Relaxed structures from a DFT study of the intrinsic stacking fault on (111) in a random zinc-blende Cd0.75Mg0.25Te alloy

They can include metastable forms and reference structures, such as a clean host or a free molecule. Learned potentials proposed many of the starting structures, and made any amorphous part.

The alloy (54 Cd, 18 Mg and 72 Te atoms), relaxed in r2SCAN:
144
Lattice="13.8613 -8.0028 0 0 16.0056 0 0 -2.6676 22.6498" pbc="T T T"
Cd 11.561 -6.676 0.467
Mg 4.612 -2.652 0.469
Cd 9.235 -2.648 0.467
Cd 2.329 1.31 0.462
Mg 6.922 1.327 0.452
Cd 11.536 1.336 0.476
Cd 0.005 5.339 0.473
Cd 4.634 5.324 0.477
Cd 9.23 5.32 0.469
Cd 6.929 9.347 0.494
Cd 2.31 9.364 0.488
Mg 0.005 13.335 0.479
Te 11.55 -6.676 3.303
Te 4.622 -2.702 3.27
Te 9.247 -2.661 3.306
Te 2.315 1.32 3.302
Te 6.931 1.333 3.251
Te 11.579 1.35 3.316
Te 0.011 5.339 3.308
Te 13.86 5.296 3.28
Te 4.647 5.354 3.318
Te 9.204 5.35 3.309
Te 6.9 9.325 3.337
Te 2.311 9.379 3.331
Cd 9.232 -5.339 4.248
Cd 2.311 -1.36 4.241
Cd 6.919 -1.33 4.237
Cd 4.628 2.669 4.242
Cd 9.238 2.665 4.235
Cd 11.553 6.649 4.236
Mg 6.929 6.68 4.246
Mg 0.004 10.673 4.249
Mg 4.62 10.677 4.237
Cd 11.559 -1.325 4.266
Cd 0.004 2.663 4.253
Cd 2.321 6.688 4.25
Te 6.923 6.672 7.046
Te 0.002 10.628 7.048
Te 4.619 10.675 7.037
Te 9.269 -5.316 7.088
Te 13.832 -5.329 7.091
Te 11.584 -1.353 7.109
Te 2.336 -1.333 7.081
Te 6.906 -1.312 7.076
Te 4.613 2.633 7.082
Te 9.243 2.662 7.073
Te 2.279 6.683 7.092
Te 11.554 6.653 7.075
Cd 6.928 -3.997 8.003
Mg 11.552 -3.998 8.019
Cd 0.008 -0.008 8.018
Mg 4.617 -0.005 8.014
Cd 9.249 -0.013 8.017
Mg 13.856 0.003 8.031
Cd 2.307 3.998 8.013
Cd 6.922 4.002 8.008
Cd 11.567 3.982 8.032
Cd 4.614 8.008 8.017
Cd 9.237 8.003 8.011
Cd 2.301 11.991 8.021
Te 6.924 -3.994 10.84
Te 11.556 -4.002 10.818
Te 4.618 -0.005 10.813
Te 6.931 4.005 10.843
Te 0 8.046 10.832
Te 9.24 8.001 10.849
Te 0.001 -0.045 10.858
Te 9.278 0.021 10.859
Te 2.303 3.999 10.854
Te 11.59 3.977 10.875
Te 4.581 8.03 10.857
Te 2.275 11.981 10.863
Cd 11.561 -6.667 11.797
Cd 4.6 -2.671 11.791
Cd 9.245 -2.662 11.785
Cd 13.854 -2.642 11.788
Cd 2.308 1.322 11.801
Cd 6.93 1.324 11.785
Mg 11.565 1.332 11.8
Cd 4.618 5.348 11.789
Cd 9.259 5.323 11.787
Mg 2.293 9.34 11.803
Cd 6.921 9.339 11.792
Mg 0.003 13.326 11.806
Te 11.585 -6.679 14.64
Te 4.587 -2.686 14.634
Te 9.238 -2.669 14.626
Te 13.857 -2.626 14.632
Te 2.287 1.316 14.644
Te 6.926 1.323 14.627
Te 11.579 1.316 14.605
Te 4.62 5.341 14.631
Te 9.249 5.329 14.63
Te 6.927 9.341 14.634
Te 2.275 9.36 14.61
Te 0.035 13.352 14.612
Cd 6.921 -3.993 15.594
Cd 11.558 -3.999 15.579
Mg 0.002 -0.017 15.562
Cd 4.613 -0.012 15.592
Cd 9.252 0.005 15.588
Cd 2.3 4.002 15.565
Cd 6.931 3.996 15.584
Cd 11.576 3.995 15.559
Mg 0.007 8.019 15.563
Cd 4.597 8.018 15.573
Cd 9.247 8.007 15.573
Mg 2.298 11.997 15.562
Te 6.932 -3.96 18.438
Te 11.523 -3.979 18.422
Te 0.002 -0.004 18.369
Te 4.653 -0.023 18.437
Te 9.218 -0.011 18.432
Te 2.307 3.997 18.407
Te 6.927 3.965 18.425
Te 11.556 4 18.401
Te 0.004 8.015 18.368
Te 4.615 8.011 18.414
Te 9.234 8.009 18.414
Te 2.346 12.024 18.37
Cd 11.562 -6.664 19.344
Mg 4.617 -2.671 19.35
Mg 9.239 -2.658 19.347
Cd 13.858 -2.655 19.346
Cd 2.318 1.318 19.343
Mg 6.933 1.326 19.347
Cd 9.236 5.333 19.349
Cd 0.018 13.334 19.344
Cd 11.549 1.327 19.354
Cd 4.621 5.336 19.355
Cd 2.3 9.358 19.359
Cd 6.927 9.358 19.362
Te 11.549 -6.667 22.18
Te 4.654 -2.691 22.156
Te 9.215 -2.642 22.152
Te 2.314 1.322 22.181
Te 6.93 1.294 22.15
Te 11.58 1.352 22.194
Te 0.003 5.348 22.183
Te 4.615 5.337 22.192
Te 9.233 5.334 22.185
Te 2.31 9.382 22.2
Te 6.899 9.357 22.202
Te 0.008 13.301 22.183

The alloy (54 Cd, 18 Mg and 72 Te atoms), relaxed in r2SCAN:
144
Lattice="13.8613 -8.0028 0 0 16.0056 0 2.3102 1.3338 22.6493" pbc="T T T"
Cd 13.867 -2.663 0.473
Cd 9.236 -2.647 0.468
Cd 2.329 1.31 0.462
Mg 6.924 1.328 0.451
Cd 11.537 1.337 0.477
Cd 4.635 5.324 0.476
Cd 9.231 5.321 0.469
Mg 13.866 5.333 0.479
Cd 6.928 9.349 0.495
Cd 11.561 9.332 0.467
Cd 2.31 9.364 0.488
Mg 4.612 13.354 0.47
Te 9.247 -2.662 3.307
Te 13.871 -2.666 3.309
Te 2.314 1.318 3.301
Te 6.931 1.33 3.25
Te 11.578 1.349 3.318
Te 9.204 5.349 3.309
Te 13.859 5.294 3.28
Te 4.646 5.352 3.317
Te 6.898 9.324 3.338
Te 11.548 9.329 3.304
Te 2.311 9.378 3.331
Te 4.621 13.301 3.271
Cd 6.917 -1.333 4.236
Cd 4.628 2.667 4.24
Cd 9.236 2.664 4.235
Mg 13.865 2.669 4.25
Cd 11.553 6.649 4.235
Cd 2.32 6.687 4.249
Mg 6.928 6.677 4.244
Mg 4.619 10.676 4.239
Cd 2.309 14.645 4.242
Cd 13.864 -5.343 4.254
Cd 11.558 -1.326 4.267
Cd 9.23 10.666 4.25
Te 13.866 2.626 7.049
Te 6.924 6.671 7.044
Te 4.621 10.675 7.04
Te 13.832 -5.328 7.092
Te 6.907 -1.312 7.076
Te 11.584 -1.349 7.11
Te 4.615 2.634 7.079
Te 9.242 2.664 7.073
Te 2.279 6.685 7.091
Te 11.559 6.658 7.074
Te 9.268 10.692 7.091
Te 2.337 14.675 7.081
Mg 11.553 -3.995 8.019
Mg 4.618 -0.004 8.012
Cd 9.247 -0.011 8.016
Mg 13.857 0.004 8.034
Cd 2.309 4 8.007
Cd 6.922 4.003 8.011
Cd 11.568 3.985 8.025
Cd 4.616 8.006 8.018
Cd 9.238 8.003 8.007
Cd 13.872 7.998 8.025
Cd 2.303 11.994 8.021
Cd 6.928 12.011 8.01
Te 11.554 -4 10.818
Te 4.619 -0.005 10.809
Te 13.861 0.039 10.837
Te 2.306 3.999 10.846
Te 6.928 4.003 10.848
Te 9.238 7.997 10.843
Te 6.922 12.012 10.849
Te 9.273 0.021 10.858
Te 11.588 3.978 10.868
Te 4.582 8.023 10.858
Te 13.867 7.96 10.867
Te 2.276 11.982 10.863
Cd 9.244 -2.66 11.79
Cd 13.856 -2.646 11.789
Cd 2.312 1.326 11.804
Cd 6.929 1.325 11.793
Mg 11.564 1.333 11.789
Cd 4.618 5.344 11.802
Cd 9.259 5.321 11.787
Mg 13.862 5.322 11.801
Mg 2.294 9.337 11.795
Cd 6.922 9.334 11.789
Cd 11.558 9.337 11.787
Cd 4.597 13.337 11.799
Te 9.238 -2.664 14.631
Te 13.891 -2.672 14.633
Te 2.343 1.348 14.649
Te 6.9 1.314 14.635
Te 11.547 1.332 14.592
Te 4.597 5.321 14.645
Te 9.241 5.324 14.63
Te 13.888 5.317 14.607
Te 6.928 9.339 14.631
Te 11.557 9.334 14.628
Te 2.306 9.373 14.6
Te 4.583 13.36 14.646
Cd 11.559 -3.995 15.572
Mg 4.615 -0.004 15.574
Cd 9.238 0.009 15.59
Cd 13.865 0.011 15.571
Mg 2.308 3.995 15.563
Cd 6.924 3.991 15.59
Cd 11.565 3.997 15.585
Cd 4.605 8.005 15.568
Cd 9.241 7.998 15.585
Cd 13.879 7.995 15.562
Mg 2.309 12.004 15.56
Cd 6.912 12.016 15.573
Te 11.545 -3.995 18.412
Te 4.657 0.022 18.38
Te 9.245 0.042 18.433
Te 13.833 0.024 18.413
Te 2.311 4 18.369
Te 6.963 3.979 18.436
Te 11.529 3.987 18.429
Te 4.615 8.001 18.408
Te 9.238 7.967 18.425
Te 13.864 8 18.405
Te 2.313 12.014 18.367
Te 6.929 12.012 18.415
Cd 13.871 -2.66 19.342
Cd 2.325 1.331 19.344
Mg 11.551 1.342 19.346
Cd 4.628 5.321 19.342
Mg 9.244 5.327 19.345
Cd 2.304 9.35 19.347
Cd 9.239 -2.645 19.362
Mg 6.932 1.332 19.351
Cd 13.858 5.325 19.354
Cd 6.932 9.337 19.356
Cd 11.545 9.336 19.351
Cd 4.611 13.356 19.357
Te 9.242 5.296 22.148
Te 13.86 -2.663 22.178
Te 9.21 -2.646 22.202
Te 2.318 1.298 22.184
Te 6.966 1.312 22.157
Te 11.526 1.36 22.15
Te 4.625 5.324 22.18
Te 13.89 5.354 22.193
Te 2.313 9.35 22.183
Te 6.926 9.339 22.192
Te 11.543 9.337 22.187
Te 4.62 13.383 22.199

The alloy (54 Cd, 18 Mg and 72 Te atoms), relaxed in r2SCAN:
144
Lattice="13.8613 -8.0028 0 0 16.0056 0 -2.3102 1.3338 22.6493" pbc="T T T"
Cd 11.559 -6.674 0.465
Mg 4.611 -2.65 0.47
Cd 9.233 -2.648 0.468
Cd 2.329 1.312 0.462
Mg 6.922 1.329 0.451
Cd 11.537 1.336 0.477
Cd 0.004 5.34 0.472
Cd 4.633 5.326 0.478
Cd 9.229 5.32 0.467
Cd 6.926 9.349 0.496
Cd 2.309 9.365 0.489
Mg 0.005 13.335 0.479
Te 9.248 -2.664 3.307
Te 2.316 1.319 3.302
Te 6.932 1.33 3.25
Te 11.581 1.348 3.317
Te 0.011 5.337 3.308
Te 9.205 5.347 3.308
Te 4.648 5.353 3.318
Te 6.899 9.324 3.339
Te 11.55 9.328 3.302
Te 2.313 9.378 3.332
Te 0 13.296 3.28
Te 4.623 13.302 3.27
Cd 6.92 -1.333 4.238
Cd 4.63 2.668 4.241
Cd 9.238 2.662 4.234
Cd 11.554 6.648 4.233
Cd 2.321 6.687 4.25
Mg 6.931 6.678 4.245
Mg 4.621 10.677 4.24
Cd 9.232 10.664 4.249
Cd 2.311 14.645 4.241
Cd 11.56 -1.327 4.267
Cd 0.005 2.661 4.251
Mg 0.005 10.671 4.251
Te 6.926 6.673 7.044
Te 4.618 10.679 7.041
Te 9.267 -5.317 7.089
Te 11.582 -1.351 7.109
Te 2.335 -1.331 7.081
Te 6.906 -1.311 7.077
Te 4.614 2.637 7.08
Te -0.03 2.675 7.089
Te 9.241 2.661 7.072
Te 2.277 6.686 7.092
Te 11.554 6.655 7.072
Te 0.003 10.628 7.051
Cd 6.93 -3.995 8.008
Mg 11.551 -3.998 8.016
Mg 4.616 -0.002 8.01
Cd 9.248 -0.014 8.021
Cd 2.306 4.001 8.009
Cd 6.924 4.005 8.009
Cd 11.566 3.983 8.025
Mg -0.008 8.005 8.036
Cd 4.616 8.008 8.012
Cd 9.239 8.003 8.016
Cd 2.299 11.995 8.026
Cd 0.006 16 8.017
Te 6.929 -3.996 10.846
Te 11.556 -4.005 10.813
Te 4.619 -0.002 10.807
Te 2.305 3.998 10.85
Te 6.936 4.007 10.845
Te -0.002 8.039 10.839
Te 9.277 0.018 10.863
Te 11.589 3.976 10.867
Te 4.586 8.024 10.85
Te 9.245 7.997 10.855
Te 2.274 11.984 10.869
Te 0.001 15.961 10.858
Cd 11.564 -6.668 11.803
Cd 9.249 -2.665 11.796
Cd 2.309 1.323 11.796
Cd 6.93 1.327 11.784
Mg 11.565 1.333 11.798
Cd 4.62 5.345 11.789
Cd 9.262 5.32 11.8
Cd -0.006 5.353 11.791
Mg 2.296 9.336 11.786
Cd 6.923 9.332 11.79
Mg -0.001 13.327 11.806
Cd 4.602 13.338 11.785
Te 11.586 -6.651 14.649
Te 4.614 -2.662 14.627
Te 9.273 -2.678 14.639
Te 2.28 1.315 14.638
Te 6.924 1.332 14.626
Te 11.55 1.37 14.602
Te -0.026 5.325 14.635
Te 4.618 5.329 14.631
Te 9.27 5.317 14.645
Te 2.308 9.339 14.59
Te 6.934 9.332 14.632
Te -0.033 13.359 14.613
Cd 6.935 -3.996 15.571
Mg 11.554 -4.008 15.567
Cd 4.611 0.005 15.597
Cd 9.249 0.005 15.573
Cd 2.3 3.995 15.585
Cd 6.938 4.003 15.594
Mg 11.566 4.001 15.562
Cd -0.007 8.01 15.56
Cd 4.613 8.004 15.583
Cd 9.26 8.002 15.569
Cd 2.287 12.009 15.562
Mg -0.005 15.994 15.567
Te 6.923 -3.993 18.412
Te 11.553 -4.002 18.372
Te 0.036 0.02 18.375
Te 4.621 0.04 18.44
Te 9.214 0.025 18.416
Te 2.341 3.98 18.432
Te 6.905 3.989 18.439
Te 11.555 4.012 18.368
Te -0.003 8.001 18.401
Te 4.613 7.969 18.423
Te 9.243 8.004 18.411
Te 2.306 12.01 18.404
Cd 11.569 -6.671 19.346
Cd 9.249 -2.66 19.343
Mg 2.307 1.332 19.349
Mg 6.929 1.341 19.349
Cd 11.549 1.347 19.346
Cd 0.009 5.323 19.342
Mg 4.618 5.329 19.346
Cd 4.614 -2.647 19.361
Cd 9.238 5.327 19.354
Cd 2.308 9.339 19.355
Cd 6.92 9.337 19.35
Cd -0.007 13.356 19.357
Te 4.619 5.297 22.149
Te 9.237 -2.664 22.178
Te 4.587 -2.647 22.201
Te 2.344 1.312 22.156
Te 11.553 1.347 22.182
Te 6.905 1.359 22.153
Te 0.004 5.325 22.18
Te 9.27 5.354 22.194
Te 2.303 9.34 22.191
Te 6.92 9.337 22.187
Te 11.559 9.301 22.185
Te 0 13.384 22.198

The alloy (54 Cd, 18 Mg and 72 Te atoms), relaxed in r2SCAN:
144
Lattice="13.8613 -8.0028 0 0 16.0056 0 2.3102 1.3338 22.6497" pbc="T T T"
Mg 6.927 1.332 0.445
Cd 13.861 -2.666 0.474
Cd 9.234 -2.648 0.469
Cd 2.324 1.311 0.461
Cd 11.538 1.337 0.479
Cd 4.633 5.325 0.481
Cd 9.232 5.323 0.467
Mg 13.866 5.329 0.473
Cd 6.928 9.347 0.492
Cd 11.557 9.332 0.472
Cd 2.307 9.36 0.49
Mg 4.614 13.354 0.461
Te 6.932 1.332 3.247
Te 9.246 -2.66 3.307
Te 13.871 -2.666 3.309
Te 2.314 1.318 3.301
Te 11.58 1.35 3.318
Te 9.206 5.35 3.307
Te 13.86 5.293 3.276
Te 4.648 5.353 3.32
Te 6.9 9.325 3.334
Te 11.549 9.329 3.307
Te 2.311 9.377 3.332
Te 4.623 13.303 3.265
Cd 6.916 -1.33 4.236
Cd 4.629 2.666 4.239
Cd 9.236 2.665 4.233
Mg 13.866 2.67 4.25
Cd 11.556 6.647 4.235
Mg 6.931 6.68 4.244
Mg 4.62 10.678 4.235
Cd 9.23 10.667 4.248
Cd 2.311 14.643 4.239
Cd 13.867 -5.343 4.255
Cd 11.558 -1.326 4.266
Cd 2.32 6.686 4.251
Te 13.864 2.624 7.049
Te 6.923 6.674 7.042
Te 4.618 10.675 7.036
Te 13.831 -5.33 7.093
Te 11.582 -1.352 7.108
Te 6.905 -1.311 7.076
Te 4.613 2.634 7.079
Te 9.241 2.663 7.071
Te 2.277 6.682 7.093
Te 11.555 6.654 7.074
Te 9.266 10.69 7.088
Te 2.336 14.673 7.08
Mg 11.55 -3.998 8.015
Mg 4.615 -0.003 8.013
Cd 9.247 -0.012 8.016
Mg 13.854 0.001 8.034
Cd 2.307 3.998 8.013
Cd 6.921 4.004 8.005
Cd 11.567 3.983 8.026
Cd 4.614 8.008 8.015
Cd 9.238 8.003 8.01
Cd 13.869 7.994 8.023
Cd 2.301 11.992 8.021
Cd 6.926 12.01 8.005
Te 11.554 -4.003 10.813
Te 4.619 0 10.811
Te 13.86 0.037 10.837
Te 6.934 4.009 10.84
Te 9.242 8 10.847
Te 6.925 12.011 10.844
Te 9.278 0.022 10.858
Te 2.306 3.998 10.853
Te 11.592 3.977 10.869
Te 4.583 8.027 10.854
Te 13.865 7.956 10.864
Te 2.277 11.982 10.864
Cd 9.247 -2.661 11.783
Cd 13.853 -2.646 11.784
Cd 2.309 1.325 11.803
Cd 6.933 1.33 11.777
Mg 11.566 1.333 11.793
Cd 4.621 5.346 11.788
Cd 9.264 5.322 11.781
Mg 13.864 5.321 11.802
Mg 2.294 9.338 11.789
Cd 6.923 9.335 11.786
Cd 11.562 9.336 11.791
Cd 4.601 13.338 11.784
Te 9.242 -2.659 14.62
Te 13.855 -2.697 14.624
Te 2.283 1.313 14.645
Te 6.934 1.34 14.614
Te 11.586 1.355 14.594
Te 4.619 5.333 14.626
Te 9.254 5.334 14.62
Te 13.895 5.312 14.607
Te 6.924 9.341 14.623
Te 11.584 9.349 14.631
Te 2.27 9.356 14.591
Te 4.586 13.362 14.624
Mg 13.871 -5.335 15.562
Cd 6.92 -1.334 15.568
Cd 11.556 -1.316 15.569
Cd 4.609 2.657 15.576
Cd 9.258 2.66 15.58
Mg 13.86 2.677 15.567
Cd 2.299 6.683 15.552
Cd 6.936 6.668 15.575
Cd 11.579 6.664 15.563
Cd 4.599 10.677 15.554
Cd 9.248 10.67 15.563
Mg 2.295 14.671 15.557
Te 13.866 -5.335 18.366
Te 6.927 -1.297 18.411
Te 11.549 -1.291 18.413
Te 4.652 2.645 18.42
Te 9.243 2.664 18.43
Te 13.827 2.654 18.37
Te 2.317 6.672 18.394
Te 6.965 6.653 18.416
Te 11.526 6.65 18.408
Te 4.617 10.678 18.399
Te 9.241 10.682 18.404
Te 2.301 14.666 18.36
Cd 13.857 -2.666 19.337
Cd 2.31 1.327 19.345
Mg 11.548 1.35 19.343
Cd 4.63 5.331 19.343
Mg 9.245 5.318 19.34
Cd 13.857 5.326 19.347
Cd 2.296 9.349 19.343
Cd 11.556 9.334 19.341
Cd 9.24 -2.652 19.355
Mg 6.948 1.34 19.352
Cd 6.929 9.335 19.352
Cd 4.616 13.352 19.356
Te 9.241 5.3 22.148
Te 13.855 -2.667 22.177
Te 9.212 -2.648 22.199
Te 2.312 1.297 22.187
Te 6.966 1.316 22.161
Te 11.528 1.359 22.151
Te 4.624 5.326 22.185
Te 13.888 5.352 22.189
Te 2.309 9.347 22.183
Te 6.923 9.339 22.192
Te 11.544 9.337 22.181
Te 4.621 13.378 22.201

The alloy (54 Cd, 18 Mg and 72 Te atoms), relaxed in r2SCAN:
144
Lattice="13.8613 -8.0028 0 0 16.0056 0 -2.3102 1.3338 22.6499" pbc="T T T"
Mg 6.924 1.331 0.443
Cd 11.558 -6.673 0.471
Mg 4.615 -2.651 0.462
Cd 9.232 -2.648 0.468
Cd 2.328 1.313 0.465
Cd 11.54 1.336 0.476
Cd 0.003 5.338 0.474
Cd 4.631 5.327 0.479
Cd 9.23 5.323 0.471
Cd 6.925 9.349 0.492
Cd 2.311 9.36 0.494
Mg 0.009 13.332 0.471
Te 6.931 1.332 3.246
Te 9.244 -2.661 3.307
Te 2.315 1.319 3.303
Te 11.579 1.349 3.316
Te 0.01 5.337 3.309
Te 9.204 5.349 3.31
Te 4.646 5.354 3.319
Te 6.897 9.326 3.334
Te 11.548 9.328 3.306
Te 2.311 9.378 3.335
Te 0 13.296 3.274
Te 4.623 13.304 3.265
Cd 6.916 -1.329 4.237
Cd 4.63 2.668 4.239
Cd 9.236 2.663 4.233
Cd 11.556 6.646 4.234
Mg 6.929 6.68 4.243
Mg 0.003 10.673 4.25
Mg 4.62 10.679 4.236
Cd 9.229 10.667 4.248
Cd 2.311 14.643 4.239
Cd 11.557 -1.326 4.265
Cd 0.004 2.66 4.254
Cd 2.319 6.686 4.252
Te 6.925 6.674 7.042
Te 0.004 10.627 7.049
Te 4.621 10.675 7.036
Te 9.267 -5.315 7.088
Te 11.583 -1.351 7.108
Te 2.337 -1.334 7.08
Te 6.907 -1.311 7.077
Te 4.616 2.634 7.078
Te -0.029 2.673 7.092
Te 9.244 2.662 7.071
Te 2.279 6.683 7.094
Te 11.557 6.654 7.073
Cd 6.928 -3.995 8.007
Mg 11.552 -3.997 8.015
Mg 4.617 -0.003 8.011
Cd 9.249 -0.012 8.019
Cd 2.309 3.997 8.009
Cd 6.924 4.004 8.004
Cd 11.568 3.983 8.028
Mg -0.006 8.004 8.034
Cd 4.616 8.008 8.015
Cd 9.24 8.003 8.01
Cd 2.303 11.991 8.022
Cd 0.01 15.997 8.021
Te 6.92 -3.995 10.845
Te 11.552 -4 10.813
Te 4.615 -0.002 10.81
Te 2.304 3.996 10.849
Te 6.932 4.008 10.84
Te -0.004 8.038 10.837
Te 9.241 8.002 10.847
Te 9.274 0.023 10.861
Te 11.589 3.978 10.871
Te 4.582 8.025 10.854
Te 2.275 11.979 10.864
Te 0.002 15.96 10.862
Cd 11.562 -6.665 11.789
Cd 9.242 -2.662 11.783
Cd 2.307 1.324 11.803
Cd 6.926 1.329 11.779
Mg 11.564 1.333 11.794
Cd 4.617 5.343 11.785
Cd 9.26 5.324 11.783
Cd -0.007 5.354 11.784
Mg 2.292 9.334 11.789
Cd 6.921 9.334 11.787
Mg 0.003 13.325 11.799
Cd 4.596 13.338 11.787
Te 11.589 -6.652 14.628
Te 9.239 -2.662 14.62
Te 4.583 -2.643 14.628
Te 2.283 1.313 14.645
Te 6.925 1.34 14.616
Te 11.587 1.354 14.595
Te 0.001 5.301 14.625
Te 4.617 5.33 14.622
Te 9.251 5.338 14.621
Te 6.925 9.34 14.624
Te 2.272 9.35 14.591
Te 0.041 13.317 14.603
Cd 11.582 6.665 15.547
Cd 9.251 -5.339 15.564
Cd 6.919 -1.334 15.572
Cd 11.56 -1.321 15.555
Mg 0.012 2.666 15.574
Cd 4.604 2.659 15.588
Cd 9.255 2.661 15.566
Cd 2.302 6.68 15.562
Cd 6.932 6.666 15.578
Mg 0.001 10.681 15.559
Cd 4.598 10.676 15.551
Mg 2.295 14.674 15.57
Te 9.246 -5.337 18.405
Te 2.307 -1.293 18.374
Te 6.926 -1.296 18.415
Te 11.563 -1.332 18.397
Te 0.038 2.648 18.38
Te 9.212 2.649 18.409
Te 4.617 2.666 18.439
Te 6.901 6.65 18.419
Te 2.343 6.659 18.406
Te 11.551 6.663 18.39
Te 0.002 10.682 18.363
Te 4.615 10.683 18.395
Cd 11.57 -6.668 19.348
Cd 4.609 -2.651 19.35
Cd 9.238 -2.659 19.341
Mg 2.318 1.336 19.347
Mg 6.919 1.345 19.345
Cd 11.556 1.345 19.344
Cd 0.016 5.325 19.338
Mg 4.618 5.321 19.343
Cd 2.303 9.338 19.346
Cd 6.925 9.335 19.347
Cd 9.236 5.33 19.351
Cd 0.011 13.345 19.354
Te 9.235 -2.664 22.182
Te 4.589 -2.648 22.194
Te 2.343 1.314 22.156
Te 11.556 1.345 22.184
Te 6.907 1.359 22.153
Te 0.005 5.324 22.18
Te 4.618 5.301 22.15
Te 9.268 5.354 22.195
Te 2.302 9.339 22.186
Te 6.921 9.338 22.187
Te 11.558 9.302 22.19
Te 0.006 13.376 22.198

The alloy (54 Cd, 18 Mg and 72 Te atoms), relaxed in r2SCAN:
144
Lattice="13.8613 -8.0028 0 0 16.0056 0 0 -2.6676 22.6496" pbc="T T T"
Mg 6.924 1.331 0.445
Cd 11.56 -6.675 0.468
Mg 4.613 -2.65 0.462
Cd 9.235 -2.649 0.469
Cd 2.327 1.313 0.463
Cd 11.539 1.337 0.475
Cd 0.003 5.335 0.476
Cd 4.632 5.325 0.478
Cd 9.231 5.323 0.471
Cd 6.928 9.345 0.493
Cd 2.308 9.358 0.49
Mg 0.007 13.334 0.477
Te 6.932 1.331 3.247
Te 11.549 -6.678 3.304
Te 4.622 -2.703 3.265
Te 9.246 -2.662 3.308
Te 2.315 1.318 3.302
Te 11.58 1.349 3.315
Te 0.011 5.335 3.31
Te 9.205 5.348 3.31
Te 4.647 5.352 3.318
Te 6.899 9.324 3.335
Te 2.31 9.376 3.332
Te -0.001 13.296 3.279
Cd 9.23 -5.341 4.247
Cd 2.311 -1.362 4.24
Cd 6.917 -1.331 4.235
Cd 4.63 2.666 4.24
Cd 9.237 2.663 4.233
Cd 11.555 6.647 4.236
Mg 6.929 6.678 4.244
Mg 0.004 10.671 4.25
Mg 4.62 10.677 4.234
Cd 11.559 -1.326 4.265
Cd 0.005 2.659 4.255
Cd 2.32 6.685 4.252
Te 6.924 6.674 7.043
Te 0.003 10.629 7.049
Te 4.619 10.677 7.034
Te 9.267 -5.314 7.087
Te 13.832 -5.329 7.093
Te 2.336 -1.33 7.081
Te 6.905 -1.309 7.075
Te 11.583 -1.35 7.107
Te 4.615 2.636 7.079
Te 9.243 2.664 7.071
Te 2.278 6.684 7.094
Te 11.556 6.656 7.075
Cd 6.927 -3.994 8.003
Mg 11.551 -3.996 8.015
Cd 0.008 -0.007 8.024
Mg 4.616 -0.002 8.011
Cd 9.248 -0.011 8.016
Mg 13.855 0.003 8.033
Cd 2.307 3.998 8.013
Cd 6.923 4.005 8.008
Cd 11.567 3.984 8.029
Cd 4.616 8.01 8.014
Cd 9.238 8.005 8.011
Cd 2.302 11.994 8.021
Te 6.922 -3.995 10.841
Te 11.552 -4.002 10.813
Te 4.615 -0.002 10.81
Te 6.933 4.004 10.844
Te -0.001 8.039 10.836
Te 9.24 7.999 10.848
Te 0 -0.046 10.865
Te 9.277 0.02 10.857
Te 2.303 3.994 10.853
Te 11.591 3.975 10.872
Te 4.585 8.024 10.853
Te 2.276 11.98 10.863
Cd 11.558 -6.667 11.792
Cd 4.599 -2.669 11.785
Cd 9.242 -2.663 11.781
Cd 13.852 -2.647 11.783
Cd 2.307 1.321 11.806
Cd 6.929 1.323 11.778
Mg 11.565 1.33 11.793
Cd 4.618 5.343 11.785
Cd 9.262 5.321 11.783
Mg 2.296 9.336 11.786
Cd 6.922 9.336 11.787
Mg 0.004 13.324 11.801
Te 11.581 -6.65 14.631
Te 9.237 -2.659 14.618
Te 13.857 -2.695 14.623
Te 4.586 -2.642 14.625
Te 2.281 1.31 14.649
Te 6.93 1.333 14.616
Te 11.587 1.351 14.595
Te 4.615 5.335 14.623
Te 9.252 5.337 14.622
Te 6.924 9.349 14.624
Te 2.276 9.357 14.587
Te 0.04 13.318 14.606
Cd 9.247 -5.333 15.575
Mg 2.297 -1.335 15.574
Cd 6.919 -1.337 15.585
Cd 11.556 -1.319 15.567
Mg 0.01 2.67 15.56
Cd 4.608 2.66 15.572
Cd 9.256 2.659 15.566
Cd 2.299 6.687 15.556
Cd 6.932 6.673 15.566
Cd 11.581 6.667 15.553
Mg 0.001 10.679 15.554
Cd 4.598 10.679 15.561
Te 9.24 -5.297 18.418
Te 2.343 -1.356 18.379
Te 6.927 -1.336 18.435
Te 11.52 -1.346 18.411
Te 9.214 2.646 18.409
Te 0.012 2.669 18.362
Te 4.652 2.651 18.415
Te 13.855 2.663 18.354
Te 2.31 6.682 18.399
Te 6.931 6.682 18.406
Te 11.56 6.668 18.397
Te 4.616 10.71 18.405
Cd 11.557 -6.659 19.338
Mg 4.627 -2.657 19.348
Mg 9.229 -2.655 19.346
Cd 13.858 -2.666 19.341
Cd 2.315 1.323 19.336
Mg 6.932 1.317 19.342
Cd 4.619 5.333 19.349
Cd 9.242 5.329 19.342
Cd 0.015 13.331 19.345
Cd 11.551 1.334 19.351
Cd 2.308 9.354 19.358
Cd 6.927 9.354 19.358
Te 6.931 1.299 22.149
Te 11.547 -6.666 22.178
Te 4.654 -2.686 22.157
Te 9.217 -2.643 22.153
Te 2.313 1.322 22.177
Te 11.579 1.354 22.194
Te 0.002 5.342 22.182
Te 4.613 5.337 22.191
Te 9.234 5.335 22.183
Te 2.311 9.377 22.202
Te 6.9 9.356 22.201
Te 0.007 13.301 22.186
